Relaxed crystal structures

Ca3ZnCoO6 (Cc), relaxed in r2SCAN+U:
{"group": "Cc", "cell": {"a": 5.335, "b": 18.768, "c": 5.355, "beta": 90.56}, "sites": [["Ca", "4a", 0, 0.069, 0], ["Ca", "4a", 0.0038, 0.2496, 0.9825], ["Ca", "4a", 0.4822, 0.0705, 0.4772], ["Zn", "4a", 0.4969, 0.3524, 0.9827], ["Co", "4a", 0.0018, 0.3511, 0.4877], ["O", "4a", 0.0091, 0.4487, 0.5195], ["O", "4a", 0.0259, 0.0469, 0.4375], ["O", "4a", 0.2341, 0.3378, 0.2379], ["O", "4a", 0.2466, 0.3263, 0.7194], ["O", "4a", 0.2558, 0.1633, 0.7483], ["O", "4a", 0.2673, 0.1721, 0.2269]]}

CaLaCoRuO6 (P21), relaxed in r2SCAN+U:
{"group": "P2_1", "cell": {"a": 5.469, "b": 5.605, "c": 7.818, "beta": 89.79}, "sites": [["La", "2a", 0.7413, 0.045, -0.0005], ["Ca", "2a", 0.7674, 0.945, 0.5026], ["Co", "2a", 0.7483, 0.4976, 0.7401], ["Ru", "2a", 0.2528, -0.0005, 0.739], ["O", "2a", 0.8256, 0.4835, 0.0074], ["O", "2a", 0.6503, 0.5338, 0.4928], ["O", "2a", 0.4523, 0.2837, 0.797], ["O", "2a", 0.0561, 0.7146, 0.7018], ["O", "2a", 0.4631, 0.2994, 0.2071], ["O", "2a", 0.0343, 0.6987, 0.2961]]}

BaLaCoRuO6 (P21), relaxed in r2SCAN+U:
{"group": "P2_1", "cell": {"a": 5.665, "b": 5.628, "c": 7.973, "beta": 90.14}, "sites": [["La", "2a", 0.754, 0.015, 0.0009], ["Ba", "2a", 0.7565, 1.0206, 0.5], ["Co", "2a", 0.7463, 0.5196, 0.7492], ["Ru", "2a", 0.2476, 0.0202, 0.7557], ["O", "2a", 0.8138, 0.5252, 0.0024], ["O", "2a", 0.714, 0.5207, 0.487], ["O", "2a", 0.4996, 0.2563, 0.7965], ["O", "2a", 0.0026, 0.7811, 0.7436], ["O", "2a", 0.5136, 0.2707, 0.2031], ["O", "2a", -0.0143, 0.7715, 0.2559]]}

LiCoRuO4 (P4122), relaxed in r2SCAN+U:
{"group": "P4_122", "cell": {"a": 5.935, "c": 8.325}, "sites": [["Li", "4a", 0, 0.2351, 0], ["Ru", "4b", 0.5, 0.2322, 0], ["Co", "4c", 0.252, 0.252, 0.375], ["O", "8d", 0.2656, 0.0228, 1.0028], ["O", "8d", 0.2614, 0.4819, 0.9855]]}

BaLaCoRuO6 (R3), relaxed in r2SCAN+U:
{"group": "R3", "cell": {"a": 5.668, "c": 13.735}, "sites": [["Co", "3a", 0, 0, 0], ["Ru", "3a", 0, 0, 0.4996], ["Ba", "3a", 0, 0, 0.2491], ["La", "3a", 0, 0, 0.7468], ["O", "9b", 0.5269, 0.9875, 0.2483], ["O", "9b", 0.4369, 0.0123, 0.7511]]}

BaLaCoRuO6 (P-1), relaxed in r2SCAN+U:
{"group": "P-1", "cell": {"a": 5.686, "b": 5.711, "c": 9.845, "alpha": 89.99, "beta": 73.6, "gamma": 60.31}, "sites": [["Ba", "2i", 0.2567, 0.3714, 0.108], ["La", "2i", 0.4156, 0.795, 0.3585], ["Co", "1a", 0, 0, 0], ["Co", "1g", 0, 0.5, 0.5], ["Ru", "2i", 0.1923, 0.8976, 0.7272], ["O", "2i", 0.0664, 0.1609, 0.6009], ["O", "2i", 0.1967, 0.6266, 0.6067], ["O", "2i", 0.2153, 0.9284, 0.1559], ["O", "2i", 0.2194, 0.1435, 0.858], ["O", "2i", 0.2855, 0.6304, 0.8603], ["O", "2i", 0.4057, 0.2307, 0.3697]]}
